Relaxed surfaces of GaMgRh2 (P63/mmc)

Miller indices refer to the conventional cell with roughly a = 4.2 Å, c = 7.8 Å. A slab's termination, or an adsorbate's site, needn't be the most stable one. Unless it was free, the lattice is the bulk crystal's, which may come from another functional.

A (0001) slab (4 Ga, 4 Mg and 8 Rh atoms), relaxed in r2SCAN with the first 6 atoms held:
16
Lattice="4.2317 0 0 -2.1158 3.6648 0 0 0 29.1906" pbc="T T F"
Ga 0 0 11.896
Rh 2.116 1.222 12.572
Mg 0 2.443 13.921
Rh 2.116 1.222 15.27
Ga 0 0 15.946
Rh 0 2.443 16.622
Ga 0 0 7.341
Rh 2.116 1.222 7.511
Rh 0 2.443 8.428
Mg 2.116 1.222 9.952
Rh 0 2.443 11.14
Mg 2.116 1.222 17.978
Rh 0 2.443 19.305
Ga 0 0 20.061
Rh 2.116 1.222 20.672
Mg 0 2.443 21.917

A (0001) slab (8 Ga, 8 Mg and 16 Rh atoms), relaxed in r2SCAN:
32
Lattice="4.2317 0 0 0 7.3295 0 0 0 30.5391" pbc="T T F"
Mg 2.116 1.214 7.355
Rh 0 2.374 8.554
Rh 2.116 6.172 8.659
Ga 2.116 3.672 9.006
Ga 0 7.321 9.18
Rh 0 4.835 9.778
Rh 2.116 1.259 10
Mg 0 2.521 11.205
Mg 2.116 6.023 11.21
Rh 0 4.895 12.548
Rh 2.116 1.222 12.558
Ga 0 0.002 13.268
Ga 2.116 3.672 13.264
Rh 0 2.44 13.912
Rh 2.116 6.123 13.915
Mg 2.116 1.228 15.281
Mg 0 4.893 15.259
Rh 0 2.458 16.624
Rh 2.116 6.105 16.627
Ga 0 0.007 17.276
Ga 2.116 3.666 17.271
Rh 2.116 1.23 17.991
Rh 0 4.887 17.981
Mg 0 2.358 19.329
Mg 2.116 6.185 19.334
Rh 0 4.924 20.539
Rh 2.116 1.17 20.761
Ga 2.116 3.657 21.36
Ga 0 0.007 21.533
Rh 0 2.507 21.88
Rh 2.116 6.039 21.985
Mg 0 4.879 23.184

A (11-20) slab (10 Ga, 10 Mg and 20 Rh atoms), relaxed in r2SCAN:
40
Lattice="7.3295 0 0 0 8.0996 0 0 0 22.8034" pbc="T T F"
Ga 3.665 0 7.202
Mg 6.125 2.025 7.154
Ga 3.665 4.05 7.202
Mg 1.205 6.075 7.154
Rh 1.233 0.698 7.256
Rh 1.233 3.352 7.256
Rh 6.097 4.748 7.256
Rh 6.097 7.401 7.256
Ga 0 0 9.291
Rh 4.876 0.716 9.271
Mg 2.397 2.025 9.328
Rh 4.876 3.334 9.271
Ga 0 4.05 9.291
Rh 2.453 4.766 9.271
Mg 4.932 6.075 9.328
Rh 2.453 7.383 9.271
Ga 3.665 0 11.402
Rh 1.233 0.646 11.402
Mg 6.137 2.025 11.402
Rh 1.233 3.404 11.402
Ga 3.665 4.05 11.402
Rh 6.096 4.696 11.402
Mg 1.192 6.075 11.402
Rh 6.096 7.453 11.402
Ga 0 0 13.513
Rh 4.876 0.716 13.532
Mg 2.397 2.025 13.476
Rh 4.876 3.334 13.532
Ga 0 4.05 13.513
Rh 2.453 4.766 13.532
Mg 4.932 6.075 13.476
Rh 2.453 7.383 13.532
Rh 1.233 0.698 15.548
Rh 1.233 3.352 15.548
Rh 6.097 4.748 15.548
Rh 6.097 7.401 15.548
Ga 3.665 0 15.601
Mg 6.125 2.025 15.65
Ga 3.665 4.05 15.601
Mg 1.205 6.075 15.65

A (10-10) slab (6 Ga, 6 Mg and 12 Rh atoms), relaxed in r2SCAN:
24
Lattice="4.2317 0 0 0 8.0996 0 0 0 25.3343" pbc="T T F"
Ga 0 4.417 7.331
Mg 2.116 2.048 8.393
Rh 2.116 4.837 8.383
Rh 2.116 7.435 8.615
Rh 0 0.61 9.485
Rh 0 3.293 9.547
Mg 0 6.059 9.755
Ga 2.116 3.983 10.79
Ga 2.116 8.06 10.914
Mg 0 1.934 11.996
Rh 0 4.634 12.011
Rh 0 7.367 12.103
Rh 2.116 3.317 13.232
Rh 2.116 0.584 13.323
Mg 2.116 5.984 13.338
Ga 0 4.01 14.42
Ga 0 8.033 14.544
Mg 2.116 2.01 15.579
Rh 2.116 4.659 15.849
Rh 2.116 7.342 15.788
Rh 0 3.385 16.719
Mg 0 6.098 16.941
Rh 0 0.788 16.951
Ga 2.116 0.367 18.003

A (10-11) slab (16 Ga, 16 Mg and 32 Rh atoms), relaxed in r2SCAN:
64
Lattice="4.2317 0 0 0 17.7801 0 0 0 27.6955" pbc="T T F"
Ga 0 3.856 7.413
Mg 0 10.065 7.586
Mg 2.116 1.146 7.659
Rh 2.116 8.601 8.319
Rh 0 17.366 8.3
Rh 2.116 3.812 8.544
Ga 0 7.334 8.783
Rh 0 12.552 8.775
Ga 2.116 16.124 8.754
Rh 0 2.023 9.107
Rh 2.116 11.019 9.082
Rh 0 14.971 9.538
Rh 2.116 6.226 9.584
Mg 0 4.516 10.278
Mg 2.116 13.367 10.31
Ga 2.116 2.214 10.51
Ga 0 11.049 10.633
Mg 2.116 8.701 10.887
Mg 0 17.511 10.866
Rh 0 6.961 11.344
Rh 2.116 15.82 11.297
Rh 0 2.281 11.857
Rh 2.116 11.183 11.947
Ga 0 14.736 12.125
Ga 2.116 5.882 12.157
Rh 2.116 0.562 12.431
Rh 0 9.411 12.508
Rh 0 4.756 13.015
Rh 2.116 13.631 13.046
Mg 2.116 3.035 13.538
Mg 0 11.887 13.641
Ga 0 0.669 13.815
Ga 2.116 9.557 13.881
Mg 2.116 16.12 14.055
Mg 0 7.191 14.158
Rh 0 14.376 14.649
Rh 2.116 5.47 14.681
Rh 2.116 0.816 15.188
Rh 0 9.665 15.265
Ga 0 4.345 15.539
Ga 2.116 13.27 15.571
Rh 0 16.824 15.749
Rh 2.116 7.946 15.838
Rh 2.116 3.265 16.351
Rh 0 12.187 16.399
Mg 0 1.525 16.809
Mg 2.116 10.496 16.83
Ga 2.116 16.957 17.063
Ga 0 8.013 17.186
Mg 2.116 5.71 17.417
Mg 0 14.64 17.386
Rh 0 4 18.111
Rh 2.116 13.035 18.157
Rh 2.116 8.203 18.589
Rh 0 16.988 18.614
Ga 2.116 2.892 18.913
Ga 0 11.883 18.942
Rh 2.116 15.455 18.921
Rh 0 6.415 19.152
Rh 0 1.625 19.377
Rh 2.116 10.641 19.395
Mg 0 9.081 20.036
Mg 2.116 0.161 20.11
Ga 2.116 6.371 20.283

A (10-13) slab (20 Ga, 20 Mg and 40 Rh atoms), relaxed in r2SCAN:
80
Lattice="4.2317 0 0 0 27.3113 0 0 0 25.2084" pbc="T T F"
Ga 0 2.339 7.363
Mg 2.116 4.494 8.026
Ga 2.116 7.625 8.077
Mg 0 18.263 8.118
Rh 0 0.007 8.22
Rh 0 8.994 8.232
Rh 2.116 14.257 8.216
Ga 0 21.362 8.203
Mg 2.116 10.685 8.297
Rh 2.116 1.872 8.394
Rh 2.116 22.724 8.4
Mg 0 24.505 8.364
Rh 0 6.312 8.461
Rh 0 15.497 8.615
Rh 2.116 20.048 8.583
Ga 0 13.036 9.137
Ga 2.116 26.712 9.302
Rh 0 10.698 10.074
Rh 2.116 6.109 10.225
Rh 2.116 24.38 10.232
Mg 0 1.588 10.268
Ga 0 4.734 10.405
Rh 2.116 12.493 10.365
Mg 2.116 15.285 10.435
Rh 0 19.776 10.397
Ga 2.116 18.436 10.475
Rh 2.116 3.385 10.627
Mg 0 7.878 10.596
Rh 0 17.068 10.583
Mg 2.116 21.541 10.75
Rh 0 26.093 10.679
Ga 2.116 10.184 11.421
Ga 0 23.77 11.587
Mg 0 12.393 12.246
Rh 0 3.255 12.45
Rh 2.116 7.797 12.378
Rh 2.116 16.955 12.464
Rh 0 21.386 12.539
Mg 2.116 25.973 12.454
Ga 2.116 1.854 12.604
Ga 0 15.509 12.604
Rh 0 9.633 12.669
Rh 2.116 14.063 12.744
Rh 0 0.453 12.759
Mg 2.116 5.046 12.755
Rh 2.116 23.221 12.83
Mg 0 18.626 12.962
Ga 0 7.248 13.621
Ga 2.116 20.835 13.787
Rh 0 4.926 14.53
Mg 2.116 9.478 14.459
Rh 2.116 0.322 14.581
Rh 0 13.95 14.625
Mg 0 23.141 14.612
Ga 2.116 12.582 14.733
Rh 0 11.243 14.812
Mg 2.116 15.734 14.773
Rh 2.116 18.526 14.843
Ga 0 26.285 14.804
Mg 0 2.12 14.94
Rh 2.116 6.639 14.976
Rh 2.116 24.909 14.984
Rh 0 20.32 15.134
Ga 2.116 4.306 15.907
Ga 0 17.982 16.072
Rh 2.116 10.97 16.626
Rh 0 15.522 16.593
Rh 0 24.706 16.747
Rh 2.116 1.835 16.814
Mg 0 6.514 16.844
Rh 2.116 8.295 16.808
Mg 2.116 20.333 16.911
Rh 0 3.7 16.988
Ga 0 9.657 17.005
Rh 2.116 16.762 16.993
Rh 0 22.024 16.977
Mg 0 12.755 17.091
Ga 2.116 23.393 17.132
Mg 2.116 26.525 17.182
Ga 0 1.368 17.845

A (10-12) slab (16 Ga, 16 Mg and 32 Rh atoms), relaxed in r2SCAN:
64
Lattice="4.2317 0 0 0 21.8472 0 0 0 25.2111" pbc="T T F"
Rh 0 1.184 7.304
Rh 2.116 2.555 7.381
Mg 0 19.953 8.036
Mg 0 8.878 8.174
Rh 2.116 18.209 8.319
Ga 0 5.89 8.434
Rh 2.116 7.215 8.373
Ga 0 16.843 8.435
Ga 2.116 0.447 8.564
Rh 2.116 4.582 8.833
Ga 2.116 11.614 8.752
Mg 0 13.744 8.956
Rh 2.116 15.61 9.026
Mg 0 2.828 9.151
Rh 0 11.14 9.749
Rh 2.116 9.32 9.834
Rh 2.116 20.166 9.842
Rh 0 0.145 9.886
Rh 0 4.876 10.794
Rh 0 15.732 10.819
Mg 2.116 6.602 10.867
Mg 2.116 17.498 10.866
Ga 2.116 3.566 11.21
Ga 0 9.039 11.239
Ga 2.116 14.418 11.235
Ga 0 19.901 11.257
Mg 2.116 0.371 11.701
Rh 0 2.2 11.741
Mg 2.116 11.32 11.721
Rh 0 13.11 11.692
Rh 0 6.894 12.635
Rh 2.116 8.715 12.555
Rh 2.116 19.587 12.576
Rh 0 17.766 12.657
Rh 2.116 2.434 13.47
Mg 0 4.263 13.51
Rh 2.116 13.372 13.52
Mg 0 15.161 13.49
Ga 0 1.069 14.002
Ga 2.116 6.58 13.954
Ga 0 12.064 13.976
Ga 2.116 17.443 13.972
Mg 0 8.983 14.345
Mg 0 19.879 14.344
Rh 2.116 10.75 14.392
Rh 2.116 21.605 14.417
Rh 2.116 4.489 15.325
Rh 0 6.316 15.369
Rh 0 17.162 15.377
Rh 2.116 15.341 15.462
Mg 2.116 1.807 16.061
Rh 0 10.872 16.185
Mg 2.116 12.738 16.255
Rh 0 0.053 16.378
Ga 0 14.867 16.459
Ga 0 4.188 16.647
Ga 2.116 9.639 16.776
Rh 0 19.266 16.838
Ga 2.116 20.591 16.777
Rh 0 8.273 16.892
Mg 2.116 17.603 17.037
Mg 2.116 6.528 17.176
Rh 0 2.079 17.83
Rh 2.116 3.451 17.907

A (21-30) slab (16 Ga, 16 Mg and 32 Rh atoms), relaxed in r2SCAN:
64
Lattice="8.0996 0 0 0 11.196 0 0 0 25.4212" pbc="T T F"
Ga 4.468 11.063 7.368
Mg 2.041 8.809 7.637
Rh 4.815 8.679 7.749
Rh 7.403 8.622 7.855
Mg 6.081 6.289 8.101
Rh 0.733 6.408 8.228
Rh 3.305 6.379 8.202
Ga 0.015 4.003 8.594
Ga 4.047 4.016 8.579
Mg 2.036 1.563 9
Rh 7.414 1.626 9.045
Rh 4.758 1.672 8.956
Rh 0.582 10.437 9.332
Rh 3.3 10.401 9.424
Mg 6.043 10.306 9.607
Ga 0.003 7.989 10.044
Ga 4.011 7.99 9.968
Rh 4.752 5.591 10.392
Rh 7.386 5.57 10.412
Mg 2.017 5.627 10.497
Rh 0.714 3.167 10.833
Rh 3.353 3.205 10.848
Mg 6.087 3.177 10.874
Ga 4.013 0.807 11.268
Ga 8.058 0.782 11.29
Mg 1.952 9.613 11.717
Rh 4.653 9.602 11.798
Rh 7.381 9.604 11.832
Rh 0.64 7.188 12.303
Rh 3.376 7.205 12.275
Mg 6.056 7.213 12.262
Ga 0.008 4.778 12.707
Ga 4.058 4.819 12.715
Rh 4.69 2.409 13.118
Rh 7.426 2.392 13.146
Mg 2.006 2.384 13.159
Rh 0.603 11.19 13.623
Rh 3.331 11.189 13.589
Mg 6.002 11.179 13.705
Ga 4.009 8.815 14.131
Ga 8.063 8.789 14.154
Mg 2.037 6.419 14.548
Rh 4.764 6.429 14.588
Rh 7.403 6.392 14.573
Mg 6.067 3.969 14.924
Rh 0.703 4.006 15.029
Rh 3.336 4.026 15.009
Ga 4.052 1.607 15.377
Ga 8.06 1.606 15.453
Mg 1.993 10.486 15.814
Rh 7.35 10.392 15.997
Rh 4.632 10.355 16.089
Rh 3.364 7.97 16.376
Mg 6.086 8.034 16.421
Rh 0.708 7.924 16.465
Ga 4.065 5.594 16.827
Ga 8.097 5.581 16.842
Rh 4.782 3.189 17.193
Rh 7.355 3.217 17.22
Mg 2.032 3.308 17.32
Rh 3.353 0.974 17.566
Rh 0.766 0.917 17.672
Mg 6.09 0.787 17.784
Ga 0.418 9.729 18.053

A (20-23) slab (14 Ga, 14 Mg and 28 Rh atoms), relaxed in r2SCAN with the first 17 atoms held:
56
Lattice="4.2317 0 0 2.1158 19.5777 0 0 0 25.2058" pbc="T T F"
Ga 2.116 15.462 11.087
Rh 4.232 1.166 11.719
Mg 2.116 7.691 11.718
Rh 4.232 14.216 11.718
Ga 4.232 10.053 11.845
Rh 4.232 5.889 11.972
Mg 2.116 12.414 11.971
Rh 4.232 18.939 11.97
Ga 2.116 4.644 12.603
Rh 4.232 3.398 13.234
Rh 2.116 9.926 13.235
Mg 4.232 16.451 13.235
Ga 2.116 18.813 13.361
Mg 2.116 1.596 13.487
Rh 4.232 8.121 13.487
Rh 2.116 14.649 13.488
Ga 4.232 13.404 14.119
Mg 2.116 0.865 7.246
Rh 2.116 18.877 7.668
Ga 4.232 17.504 7.967
Rh 2.116 16.386 8.747
Rh 4.232 1.55 8.866
Rh 2.116 3.125 8.87
Mg 4.232 9.512 8.85
Mg 4.232 14.469 8.941
Ga 2.116 12.291 9.018
Rh 2.116 7.882 9.17
Ga 4.232 6.602 9.508
Rh 2.116 5.345 10.095
Rh 4.232 11.98 10.079
Mg 2.116 18.542 10.229
Ga 2.116 1.288 10.394
Rh 2.116 10.184 10.421
Mg 4.232 3.627 10.533
Rh 4.232 16.701 10.493
Mg 4.232 5.651 14.671
Ga 2.116 7.971 14.84
Rh 2.116 12.163 14.76
Rh 4.232 18.742 14.801
Mg 4.232 10.435 14.933
Rh 2.116 16.946 15.021
Rh 2.116 3.865 15.086
Ga 4.232 2.638 15.728
Rh 2.116 1.353 16.045
Mg 2.116 14.4 16.126
Rh 4.232 7.898 16.252
Ga 4.232 16.823 16.372
Rh 2.116 6.05 16.507
Mg 2.116 19.222 16.54
Rh 4.232 12.711 16.645
Ga 2.116 11.476 17.235
Rh 4.232 10.179 17.487
Ga 4.232 5.813 17.614
Rh 2.116 16.275 17.73
Mg 2.116 8.53 17.815
Rh 4.232 14.899 17.835

A (10-16) slab (18 Ga, 18 Mg and 36 Rh atoms), relaxed in r2SCAN with the first 30 atoms held:
72
Lattice="4.2317 0 0 0 23.4328 0 0 0 27.4307" pbc="T T F"
Rh 0 7.619 11.394
Rh 0 15.429 11.391
Mg 0 23.24 11.392
Rh 2.116 1.42 12.236
Mg 2.116 9.231 12.237
Rh 2.116 17.042 12.238
Ga 0 2.8 12.448
Ga 2.116 14.516 12.448
Rh 2.116 4.18 12.66
Rh 2.116 11.99 12.658
Mg 2.116 19.801 12.659
Mg 0 5.792 13.504
Rh 0 13.604 13.505
Rh 0 21.414 13.502
Ga 0 11.077 13.715
Ga 2.116 22.794 13.715
Rh 0 0.741 13.927
Rh 0 8.551 13.925
Mg 0 16.362 13.926
Mg 2.116 2.353 14.77
Rh 2.116 10.165 14.772
Rh 2.116 17.975 14.769
Ga 2.116 7.638 14.981
Ga 0 19.355 14.981
Rh 2.116 5.112 15.191
Mg 2.116 12.923 15.193
Rh 2.116 20.735 15.194
Rh 0 6.726 16.038
Rh 0 14.536 16.036
Mg 0 22.347 16.037
Mg 2.116 22.704 7.357
Rh 2.116 2.657 7.892
Ga 0 1.298 8.464
Mg 0 19.612 8.525
Rh 0 3.814 8.56
Rh 0 22.273 8.845
Mg 0 6.672 8.864
Rh 2.116 0.538 9.666
Rh 2.116 8.333 9.76
Ga 0 9.726 9.795
Mg 2.116 16.087 9.813
Ga 2.116 21.405 9.943
Rh 2.116 18.875 10.136
Mg 2.116 3.243 10.263
Rh 2.116 10.994 10.356
Mg 0 12.716 10.844
Rh 0 4.885 10.884
Rh 0 20.479 11
Ga 0 17.912 11.088
Ga 2.116 6.244 11.183
Ga 0 4.191 16.211
Rh 0 1.71 16.434
Mg 0 9.421 16.389
Ga 2.116 15.98 16.423
Rh 0 17.281 16.382
Rh 2.116 3.223 17.32
Rh 2.116 11.099 17.335
Mg 2.116 18.92 17.335
Rh 2.116 13.77 17.525
Ga 2.116 0.717 17.58
Mg 2.116 6.107 17.635
Ga 0 12.624 17.843
Rh 2.116 21.526 17.773
Rh 0 23.243 18.447
Ga 0 20.761 18.6
Rh 0 7.684 18.678
Rh 0 10.305 18.666
Mg 0 2.504 19.13
Ga 2.116 9.153 19.188
Rh 2.116 4.202 19.542
Rh 2.116 6.805 20.013
Ga 0 5.457 20.166

A (20-21) slab (12 Ga, 12 Mg and 24 Rh atoms), relaxed in r2SCAN with the first 20 atoms held:
48
Lattice="4.2317 0 0 2.1158 16.6085 0 0 0 26.1058" pbc="T T F"
Ga 2.116 7.091 10.893
Mg 4.232 13.286 11.042
Rh 4.232 3.531 11.34
Rh 4.232 15.92 11.638
Ga 2.116 11.041 11.787
Rh 4.232 6.162 11.936
Rh 2.116 1.943 12.233
Mg 4.232 8.797 12.532
Ga 2.116 14.991 12.681
Mg 2.116 4.577 12.83
Rh 4.232 11.431 13.128
Rh 2.116 7.212 13.426
Ga 4.232 2.333 13.574
Rh 4.232 14.062 13.723
Rh 2.116 9.842 14.021
Mg 2.116 0.088 14.319
Ga 4.232 6.283 14.468
Mg 2.116 12.477 14.617
Rh 2.116 2.723 14.915
Rh 2.116 15.112 15.213
Mg 2.116 1.56 7.338
Ga 4.232 7.488 7.415
Rh 2.116 4.244 7.956
Rh 4.232 0.256 8.347
Rh 2.116 6.847 8.351
Rh 4.232 2.811 8.574
Mg 2.116 9.543 8.97
Ga 4.232 15.713 9.056
Mg 4.232 5.34 9.374
Rh 2.116 12.208 9.716
Rh 4.232 8.061 9.841
Ga 2.116 3.142 10.066
Rh 2.116 14.755 10.068
Rh 4.232 10.698 10.316
Mg 4.232 0.878 10.821
Ga 4.232 10.174 15.336
Rh 2.116 5.329 15.647
Rh 4.232 1.074 15.819
Mg 2.116 7.961 15.978
Ga 4.232 14.208 16.291
Mg 4.232 3.722 16.364
Rh 2.116 10.589 16.702
Rh 4.232 6.397 16.833
Ga 2.116 1.288 16.96
Rh 2.116 13.158 17.104
Rh 4.232 8.898 17.567
Mg 4.232 11.693 17.962
Ga 2.116 9.051 18.667

A (11-21) slab (24 Ga, 24 Mg and 48 Rh atoms), relaxed in r2SCAN:
96
Lattice="9.1384 0 0 3.2597 13.4286 0 0 0 26.6229" pbc="T T F"
Ga 3.687 1.514 7.356
Rh 8.575 13.173 7.585
Rh 2.281 6.49 7.666
Mg 4.219 4.654 7.871
Mg 10.48 11.321 7.851
Rh 7.584 0.668 8.185
Ga 7.166 3.177 8.241
Rh 4.591 7.404 8.19
Ga 4.232 9.882 8.256
Rh 6.801 5.71 8.412
Rh 3.826 12.359 8.439
Mg 0.828 1.708 8.609
Mg 7.017 8.466 8.555
Rh 9.111 6.711 8.965
Rh 6.151 13.294 8.992
Ga 1.69 4.779 9.236
Ga 7.898 11.457 9.2
Rh 3.123 2.735 9.359
Rh 9.35 9.411 9.445
Mg 5.344 1.053 9.85
Mg 2.414 7.751 9.881
Rh 2.603 10.461 10.041
Rh 5.616 3.798 10.054
Ga 5.279 6.296 10.285
Ga 11.459 12.993 10.301
Rh 7.861 2.096 10.427
Rh 4.915 8.813 10.45
Mg 7.994 4.877 10.725
Mg 5.004 11.545 10.787
Rh 7.204 9.814 11.029
Rh 1.016 3.101 11.065
Ga 2.572 1.102 11.236
Ga 8.766 7.801 11.258
Rh 10.359 5.867 11.449
Rh 7.402 12.582 11.433
Mg 3.439 4.169 11.735
Mg 9.601 10.903 11.761
Rh 6.6 0.221 12.126
Rh 3.674 6.921 12.131
Ga 6.205 2.715 12.275
Ga 3.241 9.416 12.277
Rh 5.843 5.208 12.478
Rh 12.019 11.9 12.477
Mg 6.036 7.976 12.849
Mg 8.978 1.245 12.851
Rh 8.202 6.251 13.182
Rh 5.265 12.964 13.178
Ga 9.801 4.296 13.321
Ga 6.836 10.989 13.301
Rh 2.234 2.321 13.445
Rh 8.436 9.033 13.441
Mg 4.4 0.611 13.772
Mg 10.602 7.308 13.774
Rh 4.619 3.384 14.145
Rh 10.794 10.076 14.145
Ga 4.258 5.868 14.346
Ga 10.433 12.569 14.348
Rh 6.778 1.635 14.497
Rh 3.825 8.364 14.492
Mg 7.037 4.382 14.862
Mg 4.06 11.115 14.888
Rh 9.235 2.702 15.19
Rh 6.278 9.417 15.174
Ga 1.667 0.754 15.387
Ga 7.871 7.484 15.365
Rh 9.434 5.47 15.594
Rh 6.483 12.184 15.558
Mg 2.496 3.74 15.836
Mg 8.644 10.407 15.898
Rh 2.584 6.472 16.173
Rh 8.776 13.189 16.196
Ga 5.179 2.292 16.321
Ga 2.22 8.989 16.338
Rh 4.897 4.824 16.582
Rh 11.021 11.486 16.569
Mg 5.085 7.534 16.742
Mg 8.034 0.803 16.773
Rh 7.287 5.874 17.178
Rh 4.376 12.549 17.264
Ga 8.739 3.827 17.423
Ga 5.809 10.505 17.387
Rh 1.349 1.99 17.631
Rh 7.526 8.574 17.658
Mg 3.412 0.148 18.014
Mg 9.621 6.818 18.068
Rh 3.673 2.925 18.184
Rh 9.837 9.575 18.211
Rh 5.794 1.188 18.438
Ga 3.267 5.403 18.367
Rh 2.908 7.881 18.433
Ga 9.472 12.108 18.382
Mg 6.158 3.963 18.772
Mg 3.28 10.631 18.752
Rh 8.062 2.112 19.038
Rh 5.218 8.795 18.957
Ga 0.553 0.342 19.267
